Relaxed structures: Pnma PdGe(101) on Fm-3m Cu(100)

3 cells of PdGe(101) on 14 of Cu(100), with [11-1] along [051]; the film is strained by +2.0% and −3.0% in the plane and +0.9% along its normal. The learned potential PET-MAD placed the film on the substrate, for up to three pairs of terminations. DFT then relaxed up to 6 Å on each side of the interface, with the rest of the substrate held and the rest of the film rigid, and the same atoms of each slab alone.

The interface (98 Cu, 36 Ge and 36 Pd atoms), relaxed in r2SCAN+rVV10:
170
Lattice="-7.5718 5.0479 0 -2.5239 -10.0957 0 0 0 38.4" pbc="T T F"
Cu -5.048 -7.573 7.258
Cu -2.524 -7.573 7.258
Cu -7.572 -5.049 7.258
Cu -5.048 -5.049 7.258
Cu -2.524 -5.049 7.258
Cu -7.572 -2.525 7.258
Cu -5.048 -2.525 7.258
Cu -2.524 -2.525 7.258
Cu -7.572 -0.001 7.258
Cu -5.048 -0.001 7.258
Cu -2.524 -0.001 7.258
Cu 0 -0.001 7.258
Cu -7.572 2.523 7.258
Cu -5.048 2.523 7.258
Cu -3.787 -8.835 8.976
Cu -6.311 -6.311 8.976
Cu -3.787 -6.311 8.976
Cu -8.834 -3.787 8.976
Cu -6.31 -3.787 8.976
Cu -3.787 -3.787 8.976
Cu -1.263 -3.787 8.976
Cu -8.834 -1.263 8.976
Cu -6.31 -1.263 8.976
Cu -3.787 -1.263 8.976
Cu -1.263 -1.263 8.976
Cu -6.31 1.261 8.976
Cu -3.787 1.261 8.976
Cu -6.311 3.784 8.976
Cu -2.523 -10.095 10.753
Cu -5.047 -7.571 10.753
Cu -2.523 -7.571 10.753
Cu -7.571 -5.047 10.753
Cu -5.047 -5.047 10.753
Cu -2.523 -5.047 10.753
Cu -7.571 -2.523 10.753
Cu -5.047 -2.523 10.753
Cu -2.523 -2.523 10.753
Cu -7.571 0.001 10.753
Cu -5.047 0.001 10.753
Cu -2.523 0.001 10.753
Cu -7.571 2.525 10.753
Cu -5.047 2.525 10.753
Cu -3.786 -8.834 12.507
Cu -6.31 -6.31 12.507
Cu -3.786 -6.31 12.507
Cu -8.834 -3.786 12.507
Cu -6.31 -3.786 12.507
Cu -3.786 -3.786 12.507
Cu -1.262 -3.786 12.507
Cu -8.834 -1.262 12.507
Cu -6.31 -1.262 12.507
Cu -3.786 -1.262 12.507
Cu -1.262 -1.262 12.507
Cu -6.31 1.262 12.507
Cu -3.786 1.262 12.507
Cu -6.31 3.786 12.507
Cu -5.068 -7.576 14.297
Cu -2.522 -7.591 14.3
Cu -7.548 -5.082 14.283
Cu -5.048 -5.05 14.286
Cu -2.526 -5.043 14.285
Cu -7.553 -2.538 14.274
Cu -5.034 -2.516 14.289
Cu -2.515 -2.514 14.3
Cu -7.569 0.025 14.28
Cu -5.057 0.023 14.293
Cu -2.527 0.01 14.297
Cu -7.581 2.527 14.309
Cu -5.06 2.53 14.305
Cu -7.564 5.029 14.298
Cu -3.817 -6.326 16.031
Cu -8.747 -3.87 16.013
Cu -8.793 -1.251 16.002
Cu -6.316 -1.244 16.043
Cu -3.806 -8.861 16.082
Cu -6.322 -6.288 16.139
Cu -6.273 -3.794 16.065
Cu -3.778 -3.79 16.072
Cu -1.28 -3.792 16.11
Cu -1.243 -1.257 16.094
Cu -3.782 -1.21 16.056
Cu -6.365 1.294 16.111
Cu -3.829 1.314 16.107
Cu -6.296 3.746 16.14
Cu -2.29 -7.664 17.635
Cu -10.069 -5.044 17.844
Cu -7.41 -2.534 17.833
Cu -2.496 -2.466 17.801
Cu -4.935 -2.438 17.823
Cu -5.235 0.034 17.83
Cu -4.947 -7.511 17.898
Cu -2.692 -5.215 17.854
Cu -5.154 -4.964 17.923
Cu -7.711 -0.066 17.887
Cu -2.705 0.084 17.921
Cu -7.643 -5.02 18.014
Cu -5.015 2.528 18.001
Cu -7.484 2.471 18.085
Ge -1.735 -3.913 19.549
Ge -1.264 -0.955 19.548
Ge -3.116 -7.107 19.637
Ge -6.272 -6.462 19.844
Ge -5.865 -3.195 19.872
Ge -4.576 0.143 20.071
Pd -8.305 -2.926 20.219
Pd -6.307 3.936 20.166
Pd -4.082 -4.938 20.324
Pd -3.476 -2.086 20.279
Pd -6.951 0.733 20.27
Pd -2.45 1.414 20.307
Pd -6.625 -4.833 21.823
Pd -5.773 -1.455 21.858
Ge -8.168 -0.988 21.908
Pd -4.841 1.998 21.877
Pd -2.834 -7.275 22.039
Pd -1.942 -3.921 22.028
Pd -1.199 -0.652 21.984
Ge -9.089 -4.424 22.051
Ge -7.283 2.402 22.088
Ge -4.169 -5.21 22.766
Ge -3.362 -1.888 22.756
Ge -2.45 1.492 22.752
Ge -6.65 -6.543 23.698
Ge -5.849 -3.213 23.678
Ge -4.988 0.19 23.666
Ge -9.317 -2.401 24.337
Ge -8.489 0.945 24.344
Ge -7.658 4.313 24.337
Pd -7.968 -4.493 24.53
Pd -7.113 -1.125 24.518
Pd -6.266 2.242 24.541
Pd -4.209 -7.009 24.574
Pd -3.378 -3.634 24.582
Pd -2.539 -0.266 24.566
Pd -2.843 -9.049 26.166
Pd -6.653 -6.515 26.19
Pd -2.002 -5.684 26.166
Pd -5.812 -3.15 26.19
Pd -1.16 -2.318 26.166
Pd -4.97 0.215 26.19
Ge -4.446 -5.224 26.383
Ge -3.604 -1.859 26.383
Ge -2.763 1.506 26.383
Ge -7.962 -4.44 27.023
Ge -7.121 -1.074 27.023
Ge -6.28 2.291 27.023
Ge -2.076 -7.45 27.993
Ge -1.234 -4.085 27.993
Ge -0.393 -0.719 27.993
Pd -4.193 -8.741 28.745
Ge -5.619 -6.66 28.655
Pd -3.352 -5.375 28.745
Ge -4.777 -3.295 28.655
Pd -2.51 -2.01 28.745
Ge -3.936 0.07 28.655
Pd -8.074 -6.186 28.823
Pd -7.232 -2.821 28.823
Pd -6.391 0.544 28.823
Pd -5.799 -4.865 30.311
Pd -4.958 -1.5 30.311
Pd -4.116 1.866 30.311
Pd -2.113 -7.395 30.435
Pd -1.272 -4.03 30.435
Pd -0.43 -0.664 30.435
Ge -8.275 -4.433 30.736
Ge -7.434 -1.068 30.736
Ge -6.593 2.297 30.736
Ge -4.287 -8.648 31.225
Ge -3.446 -5.283 31.225
Ge -2.604 -1.917 31.225

The strained slab of Pnma PdGe(101) alone (36 Ge and 36 Pd atoms), relaxed in r2SCAN+rVV10:
72
Lattice="-7.5718 5.0479 0 -2.5239 -10.0957 0 0 0 25.6" pbc="T T F"
Ge -2.797 -7.538 6.936
Ge -1.958 -4.201 6.945
Ge -1.167 -0.796 6.938
Ge -6.411 -6.58 7.4
Ge -5.557 -3.246 7.409
Ge -4.659 0.129 7.42
Pd -4.148 -5.325 7.712
Pd -3.313 -2.003 7.712
Pd -2.444 1.471 7.718
Pd -7.991 -2.782 7.811
Pd -7.131 0.584 7.808
Pd -6.33 3.968 7.808
Pd -6.6 -4.839 9.314
Pd -5.74 -1.472 9.305
Pd -4.909 1.9 9.303
Pd -2.848 -7.277 9.437
Pd -2.017 -3.947 9.439
Pd -1.185 -0.562 9.428
Ge -9.039 -4.336 9.487
Ge -8.175 -0.977 9.482
Ge -7.352 2.388 9.471
Ge -4.179 -5.231 10.164
Ge -3.324 -1.872 10.158
Ge -2.485 1.505 10.162
Ge -6.673 -6.584 11.128
Ge -5.83 -3.213 11.126
Ge -4.985 0.154 11.121
Ge -9.334 -2.412 11.782
Ge -8.494 0.951 11.781
Ge -7.655 4.318 11.776
Pd -4.215 -7.001 12.012
Pd -7.971 -4.5 11.982
Pd -3.374 -3.634 12.011
Pd -7.124 -1.131 11.981
Pd -2.534 -0.271 12.009
Pd -6.29 2.233 11.979
Pd -2.823 -9.043 13.605
Pd -6.633 -6.509 13.629
Pd -1.982 -5.678 13.605
Pd -5.792 -3.144 13.629
Pd -1.141 -2.312 13.605
Pd -4.951 0.221 13.629
Ge -4.426 -5.218 13.821
Ge -3.585 -1.853 13.821
Ge -2.743 1.512 13.821
Ge -7.943 -4.434 14.462
Ge -7.101 -1.068 14.462
Ge -6.26 2.297 14.462
Ge -2.056 -7.444 15.432
Ge -1.215 -4.079 15.432
Ge -0.373 -0.713 15.432
Ge -5.599 -6.654 16.094
Ge -4.758 -3.289 16.094
Ge -3.916 0.076 16.094
Pd -4.173 -8.735 16.183
Pd -3.332 -5.37 16.183
Pd -2.491 -2.004 16.183
Pd -8.054 -6.18 16.262
Pd -7.213 -2.815 16.262
Pd -6.371 0.55 16.262
Pd -5.779 -4.859 17.75
Pd -4.938 -1.494 17.75
Pd -4.097 1.871 17.75
Pd -2.093 -7.389 17.874
Pd -1.252 -4.024 17.874
Pd -0.411 -0.658 17.874
Ge -8.255 -4.427 18.175
Ge -7.414 -1.062 18.175
Ge -6.573 2.303 18.175
Ge -4.267 -8.642 18.664
Ge -3.426 -5.277 18.664
Ge -2.585 -1.912 18.664

The interface (98 Cu, 36 Ge and 36 Pd atoms), relaxed in r2SCAN+rVV10:
170
Lattice="-7.5718 5.0479 0 -2.5239 -10.0957 0 0 0 38.4" pbc="T T F"
Cu -5.048 -7.573 7.403
Cu -2.524 -7.573 7.403
Cu -7.572 -5.049 7.403
Cu -5.048 -5.049 7.403
Cu -2.524 -5.049 7.403
Cu -7.572 -2.525 7.403
Cu -5.048 -2.525 7.403
Cu -2.524 -2.525 7.403
Cu -7.572 -0.001 7.403
Cu -5.048 -0.001 7.403
Cu -2.524 -0.001 7.403
Cu 0 -0.001 7.403
Cu -7.572 2.523 7.403
Cu -5.048 2.523 7.403
Cu -3.787 -8.835 9.121
Cu -6.311 -6.311 9.121
Cu -3.787 -6.311 9.121
Cu -8.834 -3.787 9.121
Cu -6.31 -3.787 9.121
Cu -3.787 -3.787 9.121
Cu -1.263 -3.787 9.121
Cu -8.834 -1.263 9.121
Cu -6.31 -1.263 9.121
Cu -3.787 -1.263 9.121
Cu -1.263 -1.263 9.121
Cu -6.31 1.261 9.121
Cu -3.787 1.261 9.121
Cu -6.311 3.784 9.121
Cu -2.523 -10.095 10.899
Cu -5.047 -7.571 10.899
Cu -2.523 -7.571 10.899
Cu -7.571 -5.047 10.899
Cu -5.047 -5.047 10.899
Cu -2.523 -5.047 10.899
Cu -7.571 -2.523 10.899
Cu -5.047 -2.523 10.899
Cu -2.523 -2.523 10.899
Cu -7.571 0.001 10.899
Cu -5.047 0.001 10.899
Cu -2.523 0.001 10.899
Cu -7.571 2.525 10.899
Cu -5.047 2.525 10.899
Cu -3.786 -8.834 12.653
Cu -6.31 -6.31 12.653
Cu -3.786 -6.31 12.653
Cu -8.834 -3.786 12.653
Cu -6.31 -3.786 12.653
Cu -3.786 -3.786 12.653
Cu -1.262 -3.786 12.653
Cu -8.834 -1.262 12.653
Cu -6.31 -1.262 12.653
Cu -3.786 -1.262 12.653
Cu -1.262 -1.262 12.653
Cu -6.31 1.262 12.653
Cu -3.786 1.262 12.653
Cu -6.31 3.786 12.653
Cu -5.028 -7.55 14.421
Cu -10.084 -5.029 14.432
Cu -7.551 -5.025 14.439
Cu -2.54 -2.553 14.432
Cu -7.597 -0.025 14.445
Cu -5.069 -0.009 14.434
Cu -2.526 -0.006 14.415
Cu -7.583 2.508 14.415
Cu -5.037 2.523 14.415
Cu -2.505 -7.559 14.467
Cu -2.525 -5.065 14.47
Cu -5.049 -5.035 14.454
Cu -7.578 -2.511 14.455
Cu -5.082 -2.523 14.455
Cu -1.267 -1.295 16.146
Cu -6.282 3.783 16.138
Cu -3.794 -8.829 16.186
Cu -6.305 -6.3 16.216
Cu -8.785 -3.758 16.246
Cu -3.815 -3.778 16.223
Cu -3.801 -1.264 16.185
Cu -6.355 1.243 16.167
Cu -3.748 1.288 16.158
Cu -3.785 -6.319 16.261
Cu -6.35 -3.75 16.303
Cu -1.265 -3.83 16.251
Cu -6.375 -1.256 16.291
Cu -8.835 -1.265 16.355
Cu -5 0.076 17.837
Cu -7.508 4.974 17.799
Cu -5.075 -5.052 17.934
Cu -2.544 -2.481 17.923
Cu -7.579 2.542 17.947
Cu -5.114 2.518 17.85
Cu -2.596 -7.702 18.012
Cu -2.44 -0.029 17.954
Cu -5.078 -7.612 18.09
Cu -7.591 -5.08 18.138
Cu -2.553 -4.979 18.063
Cu -5.095 -2.454 18.052
Cu -7.632 -2.526 18.247
Cu -7.555 -0.001 18.256
Pd -1.282 -3.257 20.037
Ge -6.29 1.595 19.971
Pd -6.686 -7.012 20.111
Pd -1.986 -6.41 20.086
Ge -4.389 -5.982 20.058
Pd -5.998 -3.985 20.071
Ge -3.719 -2.762 20.104
Pd -0.64 0.416 20.058
Ge -3.079 0.805 20.123
Pd -5.165 -0.664 20.176
Ge -8.266 -5.136 20.581
Ge -7.231 -1.894 20.7
Ge -0.513 -1.522 21.641
Ge -2.192 -8.222 21.768
Ge -1.252 -4.871 21.84
Ge -5.729 -7.439 22.378
Ge -4.883 -4.121 22.356
Ge -4.041 -0.751 22.387
Pd -5.681 3.131 22.543
Pd -3.473 -6.165 22.61
Pd -7.349 -3.687 22.613
Pd -2.656 -2.816 22.591
Pd -1.861 0.556 22.602
Pd -6.489 -0.32 22.689
Pd -5.935 -5.697 24.21
Pd -5.09 -2.372 24.211
Pd -0.513 -1.485 24.187
Pd -4.258 1.044 24.186
Pd -2.185 -8.221 24.253
Pd -1.337 -4.838 24.285
Ge -8.387 -5.266 24.405
Ge -7.528 -1.892 24.427
Ge -6.671 1.528 24.382
Ge -3.486 -6.155 25.07
Ge -2.645 -2.79 25.07
Ge -1.804 0.575 25.07
Ge -6.007 -7.472 26.026
Ge -5.165 -4.107 26.026
Ge -4.324 -0.741 26.026
Ge -8.691 -3.324 26.676
Ge -7.849 0.042 26.676
Ge -7.008 3.407 26.676
Pd -7.303 -5.397 26.832
Pd -6.462 -2.031 26.832
Pd -5.62 1.334 26.832
Pd -3.556 -7.913 26.875
Pd -2.715 -4.548 26.875
Pd -1.874 -1.183 26.875
Pd -5.975 -7.424 28.474
Pd -9.749 -4.908 28.461
Pd -5.134 -4.058 28.474
Pd -8.908 -1.543 28.461
Pd -4.293 -0.693 28.474
Pd -8.067 1.822 28.461
Ge -3.82 -6.135 28.748
Ge -2.978 -2.77 28.748
Ge -2.137 0.595 28.748
Ge -7.363 -5.349 29.333
Ge -6.522 -1.984 29.333
Ge -5.68 1.381 29.333
Ge -9.004 -3.325 30.477
Ge -8.162 0.04 30.477
Ge -7.321 3.405 30.477
Pd -2.788 -6.261 30.952
Pd -6.564 -3.761 30.968
Pd -1.946 -2.896 30.952
Pd -5.723 -0.395 30.968
Pd -1.105 0.469 30.952
Pd -4.882 2.97 30.968
Ge -4.971 -7.515 31.086
Ge -4.13 -4.149 31.086
Ge -3.289 -0.784 31.086

The strained slab of Pnma PdGe(101) alone (36 Ge and 36 Pd atoms), relaxed in r2SCAN+rVV10:
72
Lattice="-7.5718 5.0479 0 -2.5239 -10.0957 0 0 0 25.6" pbc="T T F"
Ge -4.536 -6.028 7.338
Ge -3.699 -2.669 7.342
Pd -6.717 -7.284 7.38
Pd -2.12 -6.464 7.369
Pd -5.882 -3.93 7.383
Pd -1.281 -3.102 7.371
Pd -5.042 -0.567 7.381
Pd -0.443 0.268 7.371
Ge -2.862 0.701 7.35
Ge -8.094 -5.207 7.885
Ge -7.247 -1.843 7.887
Ge -6.405 1.523 7.891
Ge -2.148 -8.242 9.007
Ge -1.304 -4.88 9.008
Ge -0.465 -1.514 9.006
Ge -5.702 -7.469 9.616
Ge -4.863 -4.106 9.617
Ge -4.02 -0.741 9.617
Pd -3.534 -6.182 9.897
Pd -7.319 -3.641 9.888
Pd -2.693 -2.819 9.897
Pd -6.476 -0.275 9.889
Pd -1.852 0.548 9.897
Pd -5.635 3.092 9.888
Pd -2.21 -8.203 11.522
Pd -5.957 -5.698 11.495
Pd -1.369 -4.838 11.523
Pd -5.115 -2.333 11.495
Pd -0.528 -1.473 11.522
Pd -4.274 1.033 11.495
Ge -8.395 -5.227 11.689
Ge -7.553 -1.862 11.688
Ge -6.712 1.504 11.688
Ge -3.508 -6.144 12.346
Ge -2.667 -2.779 12.346
Ge -1.825 0.587 12.346
Ge -6.029 -7.46 13.302
Ge -5.187 -4.095 13.302
Ge -4.346 -0.73 13.302
Ge -8.713 -3.312 13.952
Ge -7.871 0.053 13.952
Ge -7.03 3.418 13.952
Pd -7.325 -5.385 14.108
Pd -6.484 -2.02 14.108
Pd -5.642 1.345 14.108
Pd -3.578 -7.902 14.15
Pd -2.737 -4.536 14.15
Pd -1.896 -1.171 14.15
Pd -9.771 -4.897 15.737
Pd -8.93 -1.532 15.737
Pd -8.089 1.834 15.737
Pd -5.997 -7.412 15.75
Pd -5.156 -4.047 15.75
Pd -4.315 -0.682 15.75
Ge -3.842 -6.124 16.024
Ge -3.001 -2.759 16.024
Ge -2.159 0.607 16.024
Ge -7.385 -5.338 16.609
Ge -6.544 -1.972 16.609
Ge -5.702 1.393 16.609
Ge -9.026 -3.314 17.753
Ge -8.184 0.051 17.753
Ge -7.343 3.417 17.753
Pd -2.81 -6.25 18.228
Pd -6.586 -3.749 18.243
Pd -1.968 -2.885 18.228
Pd -5.745 -0.384 18.243
Pd -1.127 0.48 18.228
Pd -4.904 2.981 18.243
Ge -4.993 -7.503 18.361
Ge -4.152 -4.138 18.361
Ge -3.311 -0.773 18.361
